Relaxed surfaces of Al5Si (Cmmm)

Miller indices refer to the conventional cell with roughly a = 4.0 Å, b = 12.1 Å, c = 4.0 Å. A slab's termination, or an adsorbate's site, needn't be the most stable one. Unless it was free, the lattice is the bulk crystal's, which may come from another functional.

A (131) slab (20 Al and 4 Si atoms), relaxed in RPBE:
24
Lattice="5.7037 0 0 -1.4506 7.4003 0 0 0 20.9153" pbc="T T F"
Al 1.387 4.079 6.931
Al 4.262 4.103 6.913
Al -0.037 6.573 6.905
Al 2.806 6.57 6.941
Al 2.824 1.605 6.974
Si -0.068 1.57 7.083
Al 1.427 2.457 9.306
Al 4.257 2.457 9.289
Al -0.007 4.948 9.304
Al 2.835 4.945 9.3
Si 1.395 7.365 9.339
Al 4.252 7.377 9.294
Al 1.425 0.804 11.612
Al 4.286 0.807 11.615
Al -0.009 3.295 11.609
Al 2.864 3.295 11.626
Al 1.418 5.775 11.622
Si 4.276 5.787 11.576
Si 1.486 4.181 13.832
Al 4.297 4.147 13.941
Al 2.86 1.649 14.002
Al 0.031 1.673 13.984
Al 0.004 6.58 14.011
Al 2.864 6.582 13.974

A (131) slab with N added as an adsorbate (20 Al, 1 N and 4 Si atoms), relaxed in RPBE with the first 12 atoms held:
25
Lattice="5.7037 0 0 -1.4506 7.4003 0 0 0 20.9153" pbc="T T F"
Al 2.824 1.605 5.724
Al 1.387 4.079 5.681
Al 4.262 4.103 5.663
Al -0.037 6.573 5.655
Al 2.806 6.57 5.691
Si -0.068 1.57 5.833
Al 4.257 2.457 8.039
Al 4.252 7.377 8.044
Al 1.427 2.457 8.056
Al -0.007 4.948 8.054
Al 2.835 4.945 8.05
Si 1.395 7.365 8.089
Si 4.246 5.777 10.246
Al -0.015 3.306 10.315
Al 2.89 3.296 10.343
Al 1.374 5.809 10.306
Al 1.422 0.833 10.396
Al 4.279 0.822 10.352
Si 1.482 4.221 12.409
Al 2.941 6.517 12.603
Al 4.38 4.199 12.793
Al 0.064 6.608 12.807
Al 0.111 1.63 12.861
Al 2.864 1.629 12.873
N 4.342 2.518 13.554

A (131) slab with N added as an adsorbate (20 Al, 1 N and 4 Si atoms), relaxed in RPBE with the first 12 atoms held:
25
Lattice="5.7037 0 0 -1.4506 7.4003 0 0 0 20.9153" pbc="T T F"
Al 2.824 1.605 5.724
Al 1.387 4.079 5.681
Al 4.262 4.103 5.663
Al -0.037 6.573 5.655
Al 2.806 6.57 5.691
Si -0.068 1.57 5.833
Al 4.257 2.457 8.039
Al 4.252 7.377 8.044
Al 1.427 2.457 8.056
Al -0.007 4.948 8.054
Al 2.835 4.945 8.05
Si 1.395 7.365 8.089
Si 4.277 5.729 10.145
Al -0.024 3.326 10.34
Al 1.417 0.817 10.384
Al 4.299 0.838 10.409
Al 2.872 3.302 10.368
Al 1.418 5.818 10.384
Si 1.474 4.096 12.484
Al 0.019 1.84 12.713
Al 2.872 1.739 12.803
Al 4.236 4.157 12.751
Al 0.085 6.728 12.817
Al 2.793 6.717 12.824
N 4.298 5.856 13.461
